Relaxed structures from a DFT study of the reaction Et* → CH2=CH2* + H* (ligand's decomposition on a metal; following C2H6 → Et* + H) on bare Ru(0001)

They can include metastable forms and reference structures, such as a clean host or a free molecule. Learned potentials proposed many of the starting structures, and made any amorphous part.

A slab (C2H5Ru64), relaxed in r2SCAN+rVV10 with the first 32 atoms held:
71
Lattice="10.788 0 0 -5.394 9.3427 0 0 0 22.5" pbc="T T F"
Ru 0 1.557 6
Ru 2.697 1.557 6
Ru 5.394 1.557 6
Ru 8.091 1.557 6
Ru -1.348 3.893 6
Ru 1.349 3.893 6
Ru 4.046 3.893 6
Ru 6.743 3.893 6
Ru -2.697 6.229 6
Ru 0 6.229 6
Ru 2.697 6.229 6
Ru 5.394 6.229 6
Ru -4.045 8.564 6
Ru -1.348 8.564 6
Ru 1.349 8.564 6
Ru 4.046 8.564 6
Ru 1.349 0.779 8.126
Ru 4.045 0.779 8.126
Ru 6.743 0.779 8.126
Ru 9.44 0.779 8.126
Ru 0 3.114 8.126
Ru 2.697 3.114 8.126
Ru 5.394 3.114 8.126
Ru 8.091 3.114 8.126
Ru -1.348 5.45 8.126
Ru 1.349 5.45 8.126
Ru 4.046 5.45 8.126
Ru 6.743 5.45 8.126
Ru -2.697 7.786 8.126
Ru 0 7.786 8.126
Ru 2.697 7.786 8.126
Ru 5.394 7.786 8.126
Ru -1.35 3.895 10.247
Ru 1.347 3.895 10.239
Ru 4.044 3.895 10.248
Ru 0.003 6.227 10.247
Ru 2.69 6.225 10.246
Ru 1.347 8.571 10.247
Ru -0.006 1.555 10.259
Ru 2.698 1.556 10.259
Ru 5.393 1.558 10.254
Ru 8.087 1.559 10.255
Ru 6.74 3.895 10.254
Ru -2.7 6.229 10.259
Ru 5.393 6.23 10.258
Ru -4.047 8.565 10.253
Ru -1.351 8.568 10.269
Ru 4.043 8.568 10.267
Ru 1.345 0.784 12.303
Ru 4.039 0.794 12.308
Ru 6.74 0.802 12.3
Ru 9.438 0.792 12.308
Ru -0.008 3.1 12.293
Ru 2.699 3.101 12.293
Ru 5.389 3.117 12.305
Ru 8.09 3.118 12.305
Ru -1.375 5.453 12.294
Ru 1.343 5.463 12.339
Ru 4.064 5.454 12.295
Ru 6.738 5.45 12.309
Ru -2.709 7.786 12.304
Ru -0.021 7.803 12.307
Ru 2.712 7.802 12.304
Ru 5.398 7.787 12.304
C 1.309 5.671 14.46
H 0.409 7.677 14.553
H 2.2 7.675 14.588
H 0.425 5.143 14.831
H 2.189 5.149 14.849
C 1.299 7.115 14.912
H 1.271 7.221 16.006

A slab (C2H5Ru64), relaxed in r2SCAN+rVV10 with the first 32 atoms held:
71
Lattice="10.788 0 0 -5.394 9.3427 0 0 0 22.5" pbc="T T F"
Ru 0 1.557 6
Ru 2.697 1.557 6
Ru 5.394 1.557 6
Ru 8.091 1.557 6
Ru -1.348 3.893 6
Ru 1.349 3.893 6
Ru 4.046 3.893 6
Ru 6.743 3.893 6
Ru -2.697 6.229 6
Ru 0 6.229 6
Ru 2.697 6.229 6
Ru 5.394 6.229 6
Ru -4.045 8.564 6
Ru -1.348 8.564 6
Ru 1.349 8.564 6
Ru 4.046 8.564 6
Ru 1.349 0.779 8.126
Ru 4.045 0.779 8.126
Ru 6.743 0.779 8.126
Ru 9.44 0.779 8.126
Ru 0 3.114 8.126
Ru 2.697 3.114 8.126
Ru 5.394 3.114 8.126
Ru 8.091 3.114 8.126
Ru -1.348 5.45 8.126
Ru 1.349 5.45 8.126
Ru 4.046 5.45 8.126
Ru 6.743 5.45 8.126
Ru -2.697 7.786 8.126
Ru 0 7.786 8.126
Ru 2.697 7.786 8.126
Ru 5.394 7.786 8.126
Ru -1.35 3.894 10.248
Ru 1.345 3.896 10.241
Ru -0.001 6.227 10.242
Ru 2.687 6.224 10.243
Ru -0.005 1.556 10.257
Ru 2.698 1.557 10.257
Ru 5.394 1.559 10.258
Ru 8.089 1.559 10.255
Ru 4.045 3.895 10.258
Ru 6.741 3.894 10.254
Ru -2.701 6.229 10.257
Ru 5.395 6.229 10.259
Ru -4.051 8.564 10.255
Ru -1.35 8.57 10.258
Ru 1.348 8.566 10.258
Ru 4.044 8.57 10.259
Ru 1.343 0.78 12.301
Ru 4.046 0.785 12.31
Ru 6.738 0.789 12.306
Ru 9.442 0.792 12.307
Ru -0.009 3.102 12.294
Ru 2.695 3.095 12.295
Ru 5.398 3.11 12.306
Ru 8.089 3.118 12.308
Ru 4.054 5.446 12.304
Ru -1.37 5.453 12.295
Ru 1.351 5.457 12.345
Ru 6.75 5.451 12.307
Ru -2.701 7.786 12.3
Ru -0.023 7.802 12.295
Ru 2.696 7.799 12.305
Ru 5.413 7.801 12.296
C 1.548 5.61 14.465
H 2.85 7.385 14.538
H 3.735 5.826 14.565
H 0.658 6.122 14.844
H 1.533 4.59 14.863
C 2.804 6.333 14.898
H 2.899 6.412 15.991

A slab (C2H5Ru64), relaxed in r2SCAN+rVV10 with the first 32 atoms held:
71
Lattice="10.788 0 0 -5.394 9.3427 0 0 0 22.5" pbc="T T F"
Ru 0 1.557 6
Ru 2.697 1.557 6
Ru 5.394 1.557 6
Ru 8.091 1.557 6
Ru -1.348 3.893 6
Ru 1.349 3.893 6
Ru 4.046 3.893 6
Ru 6.743 3.893 6
Ru -2.697 6.229 6
Ru 0 6.229 6
Ru 2.697 6.229 6
Ru 5.394 6.229 6
Ru -4.045 8.564 6
Ru -1.348 8.564 6
Ru 1.349 8.564 6
Ru 4.046 8.564 6
Ru 1.349 0.779 8.126
Ru 4.045 0.779 8.126
Ru 6.743 0.779 8.126
Ru 9.44 0.779 8.126
Ru 0 3.114 8.126
Ru 2.697 3.114 8.126
Ru 5.394 3.114 8.126
Ru 8.091 3.114 8.126
Ru -1.348 5.45 8.126
Ru 1.349 5.45 8.126
Ru 4.046 5.45 8.126
Ru 6.743 5.45 8.126
Ru -2.697 7.786 8.126
Ru 0 7.786 8.126
Ru 2.697 7.786 8.126
Ru 5.394 7.786 8.126
Ru 2.691 1.559 10.249
Ru 5.388 1.557 10.25
Ru -1.361 3.891 10.25
Ru 2.701 6.23 10.229
Ru -0.007 1.546 10.261
Ru 8.089 1.561 10.253
Ru 1.353 3.905 10.255
Ru 4.038 3.896 10.255
Ru 6.743 3.894 10.255
Ru -2.709 6.228 10.259
Ru 0.008 6.224 10.25
Ru 5.393 6.225 10.257
Ru -4.044 8.568 10.259
Ru -1.352 8.562 10.252
Ru 1.348 8.559 10.252
Ru 4.04 8.569 10.257
Ru 1.354 0.754 12.299
Ru 4.034 0.782 12.303
Ru 6.738 0.785 12.301
Ru 9.415 0.75 12.304
Ru -0.003 3.091 12.311
Ru 2.721 3.109 12.295
Ru 5.39 3.112 12.304
Ru 8.054 3.099 12.299
Ru 4.035 5.449 12.299
Ru 6.713 5.447 12.306
Ru -1.333 5.465 12.331
Ru -2.711 7.797 12.299
Ru -0.003 7.829 12.292
Ru 2.692 7.784 12.296
Ru 5.392 7.789 12.303
Ru 1.285 5.433 12.366
C 0.129 5.144 14.18
H -0.972 5.469 14.246
H -0.105 2.892 14.305
H 0.6 5.936 14.775
C 0.244 3.798 14.881
H 1.275 3.589 15.168
H -0.399 3.743 15.767

A slab (C2H5Ru64), relaxed in r2SCAN+rVV10 with the first 32 atoms held:
71
Lattice="10.788 0 0 -5.394 9.3427 0 0 0 22.5" pbc="T T F"
Ru 0 1.557 6
Ru 2.697 1.557 6
Ru 5.394 1.557 6
Ru 8.091 1.557 6
Ru -1.348 3.893 6
Ru 1.348 3.893 6
Ru 4.045 3.893 6
Ru 6.743 3.893 6
Ru -2.697 6.228 6
Ru 0 6.228 6
Ru 2.697 6.228 6
Ru 5.394 6.228 6
Ru -4.045 8.564 6
Ru -1.348 8.564 6
Ru 1.348 8.564 6
Ru 4.045 8.564 6
Ru 1.348 0.779 8.126
Ru 4.045 0.779 8.126
Ru 6.743 0.779 8.126
Ru 9.44 0.779 8.126
Ru 0 3.114 8.126
Ru 2.697 3.114 8.126
Ru 5.394 3.114 8.126
Ru 8.091 3.114 8.126
Ru -1.348 5.45 8.126
Ru 1.348 5.45 8.126
Ru 4.045 5.45 8.126
Ru 6.743 5.45 8.126
Ru -2.697 7.786 8.126
Ru 0 7.786 8.126
Ru 2.697 7.786 8.126
Ru 5.394 7.786 8.126
Ru 4.055 3.888 10.244
Ru -0.009 6.233 10.228
Ru 2.698 1.548 10.26
Ru 0.003 1.559 10.252
Ru 5.391 1.561 10.254
Ru 8.092 1.557 10.251
Ru -1.344 3.897 10.253
Ru 1.341 3.901 10.253
Ru 6.738 3.894 10.254
Ru -2.699 6.224 10.257
Ru 2.687 6.231 10.253
Ru 5.402 6.231 10.26
Ru -4.051 8.567 10.258
Ru -1.346 8.569 10.257
Ru 1.347 8.559 10.252
Ru 4.046 8.561 10.252
Ru 1.342 0.765 12.303
Ru 4.057 0.758 12.304
Ru 6.741 0.78 12.303
Ru 9.44 0.778 12.302
Ru -0.035 3.1 12.301
Ru 2.681 3.117 12.321
Ru 5.432 3.093 12.299
Ru 8.089 3.113 12.303
Ru -1.346 5.45 12.298
Ru 1.406 5.416 12.35
Ru 4.035 5.463 12.321
Ru 6.765 5.451 12.304
Ru -2.698 7.787 12.304
Ru 0.002 7.784 12.298
Ru 2.692 7.823 12.3
Ru 5.403 7.797 12.303
C 2.586 4.733 14.045
H 2.759 3.607 14.211
H 3.646 5.15 14.214
H 0.804 4.735 15.289
C 1.797 5.185 15.284
H 1.676 6.268 15.288
H 2.316 4.89 16.203

A slab (C2H5Ru64), relaxed in r2SCAN+rVV10 with the first 32 atoms held:
71
Lattice="10.788 0 0 -5.394 9.3427 0 0 0 22.5" pbc="T T F"
Ru 0 1.557 6
Ru 2.697 1.557 6
Ru 5.394 1.557 6
Ru 8.091 1.557 6
Ru -1.348 3.893 6
Ru 1.348 3.893 6
Ru 4.045 3.893 6
Ru 6.743 3.893 6
Ru -2.697 6.228 6
Ru 0 6.228 6
Ru 2.697 6.228 6
Ru 5.394 6.228 6
Ru -4.045 8.564 6
Ru -1.348 8.564 6
Ru 1.348 8.564 6
Ru 4.045 8.564 6
Ru 1.348 0.779 8.126
Ru 4.045 0.779 8.126
Ru 6.743 0.779 8.126
Ru 9.44 0.779 8.126
Ru 0 3.114 8.126
Ru 2.697 3.114 8.126
Ru 5.394 3.114 8.126
Ru 8.091 3.114 8.126
Ru -1.348 5.45 8.126
Ru 1.348 5.45 8.126
Ru 4.045 5.45 8.126
Ru 6.743 5.45 8.126
Ru -2.697 7.786 8.126
Ru 0 7.786 8.126
Ru 2.697 7.786 8.126
Ru 5.394 7.786 8.126
Ru 5.389 1.562 10.247
Ru 8.088 1.561 10.247
Ru -1.344 3.896 10.247
Ru 1.347 3.89 10.246
Ru 4.048 3.892 10.246
Ru 6.738 3.895 10.249
Ru -0.004 6.228 10.246
Ru 2.703 6.231 10.237
Ru 1.349 8.557 10.25
Ru 4.044 8.566 10.246
Ru 2.696 1.55 10.26
Ru -0.003 1.559 10.258
Ru -2.7 6.224 10.262
Ru 5.396 6.232 10.26
Ru -4.05 8.567 10.255
Ru -1.347 8.568 10.256
Ru 1.338 0.769 12.3
Ru 4.036 0.782 12.298
Ru 6.736 0.8 12.325
Ru 9.443 0.784 12.301
Ru -0.038 3.085 12.294
Ru 2.705 3.1 12.326
Ru 5.424 3.097 12.296
Ru 8.087 3.114 12.295
Ru 6.738 5.448 12.301
Ru -1.364 5.461 12.298
Ru 4.056 5.457 12.319
Ru -2.695 7.788 12.301
Ru -0.026 7.785 12.322
Ru 2.712 7.814 12.316
Ru 5.388 7.798 12.298
Ru 1.344 5.428 12.382
H 1.348 8.586 13.378
C 2.573 4.681 14.069
H 2.666 3.581 14.308
H 3.514 5.205 14.369
C 1.338 5.291 14.516
H 0.574 4.635 14.921
H 1.392 6.265 14.99

A slab (C2H5Ru64), relaxed in r2SCAN+rVV10 with the first 32 atoms held:
71
Lattice="10.788 0 0 -5.394 9.3427 0 0 0 22.5" pbc="T T F"
Ru 0 1.557 6
Ru 2.697 1.557 6
Ru 5.394 1.557 6
Ru 8.091 1.557 6
Ru -1.348 3.893 6
Ru 1.348 3.893 6
Ru 4.045 3.893 6
Ru 6.743 3.893 6
Ru -2.697 6.228 6
Ru 0 6.228 6
Ru 2.697 6.228 6
Ru 5.394 6.228 6
Ru -4.045 8.564 6
Ru -1.348 8.564 6
Ru 1.348 8.564 6
Ru 4.045 8.564 6
Ru 1.348 0.779 8.126
Ru 4.045 0.779 8.126
Ru 6.743 0.779 8.126
Ru 9.44 0.779 8.126
Ru 0 3.114 8.126
Ru 2.697 3.114 8.126
Ru 5.394 3.114 8.126
Ru 8.091 3.114 8.126
Ru -1.348 5.45 8.126
Ru 1.348 5.45 8.126
Ru 4.045 5.45 8.126
Ru 6.743 5.45 8.126
Ru -2.697 7.786 8.126
Ru 0 7.786 8.126
Ru 2.697 7.786 8.126
Ru 5.394 7.786 8.126
Ru 0.002 1.557 10.247
Ru 2.692 1.564 10.237
Ru 8.084 1.557 10.247
Ru 4.038 3.894 10.236
Ru 2.699 6.226 10.247
Ru 1.346 8.57 10.247
Ru 4.043 8.566 10.247
Ru 5.396 1.557 10.251
Ru -1.35 3.889 10.255
Ru 1.347 3.894 10.252
Ru 6.754 3.897 10.25
Ru -2.704 6.233 10.258
Ru 0.003 6.232 10.255
Ru 5.393 6.228 10.255
Ru -4.045 8.566 10.255
Ru -1.346 8.553 10.25
Ru 1.32 0.759 12.294
Ru 4.026 0.75 12.32
Ru 6.761 0.768 12.293
Ru 9.43 0.785 12.295
Ru -0.035 3.103 12.319
Ru 5.41 3.144 12.321
Ru 8.107 3.114 12.294
Ru -1.364 5.458 12.301
Ru 1.341 5.486 12.319
Ru 4.048 5.485 12.294
Ru 6.754 5.467 12.298
Ru -2.706 7.769 12.297
Ru 0.009 7.773 12.294
Ru 2.688 7.79 12.295
Ru 5.39 7.789 12.293
Ru 2.741 3.089 12.477
H 1.331 3.904 13.366
C 3.299 1.937 14.233
C 4.025 3.187 14.23
H 3.963 1.013 14.268
H 5.156 3.067 14.266
H 2.451 1.782 14.894
H 3.739 4.002 14.888

A slab (C2H5Ru64), relaxed in r2SCAN+rVV10 with the first 32 atoms held:
71
Lattice="10.788 0 0 -5.394 9.3427 0 0 0 22.5" pbc="T T F"
Ru 0 1.557 6
Ru 2.697 1.557 6
Ru 5.394 1.557 6
Ru 8.091 1.557 6
Ru -1.348 3.893 6
Ru 1.348 3.893 6
Ru 4.045 3.893 6
Ru 6.743 3.893 6
Ru -2.697 6.228 6
Ru 0 6.228 6
Ru 2.697 6.228 6
Ru 5.394 6.228 6
Ru -4.045 8.564 6
Ru -1.348 8.564 6
Ru 1.348 8.564 6
Ru 4.045 8.564 6
Ru 1.348 0.779 8.126
Ru 4.045 0.779 8.126
Ru 6.743 0.779 8.126
Ru 9.44 0.779 8.126
Ru 0 3.114 8.126
Ru 2.697 3.114 8.126
Ru 5.394 3.114 8.126
Ru 8.091 3.114 8.126
Ru -1.348 5.45 8.126
Ru 1.348 5.45 8.126
Ru 4.045 5.45 8.126
Ru 6.743 5.45 8.126
Ru -2.697 7.786 8.126
Ru 0 7.786 8.126
Ru 2.697 7.786 8.126
Ru 5.394 7.786 8.126
Ru 5.39 1.557 10.245
Ru 8.09 1.558 10.245
Ru -1.352 3.895 10.249
Ru 4.044 3.895 10.248
Ru 0 6.233 10.244
Ru 2.693 6.233 10.242
Ru -1.351 8.57 10.248
Ru 4.045 8.57 10.248
Ru -0.005 1.551 10.255
Ru 2.698 1.551 10.255
Ru 1.346 3.902 10.252
Ru 6.74 3.892 10.251
Ru -2.699 6.229 10.26
Ru 5.391 6.23 10.26
Ru -4.048 8.568 10.259
Ru 1.347 8.556 10.251
Ru 1.346 0.752 12.3
Ru 4.057 0.761 12.296
Ru 6.738 0.791 12.301
Ru 9.424 0.762 12.296
Ru -0.04 3.112 12.33
Ru 2.729 3.114 12.329
Ru 5.412 3.11 12.292
Ru 8.066 3.111 12.292
Ru 6.738 5.448 12.299
Ru -1.385 5.462 12.292
Ru 4.075 5.463 12.291
Ru -2.705 7.792 12.302
Ru -0.015 7.811 12.316
Ru 2.705 7.81 12.316
Ru 5.397 7.793 12.301
Ru 1.345 5.369 12.461
H 1.346 7.009 13.367
C 0.623 4.307 14.221
C 2.071 4.307 14.222
H 0.159 3.264 14.268
H 2.534 3.264 14.266
H 0.069 4.959 14.89
H 2.626 4.957 14.893
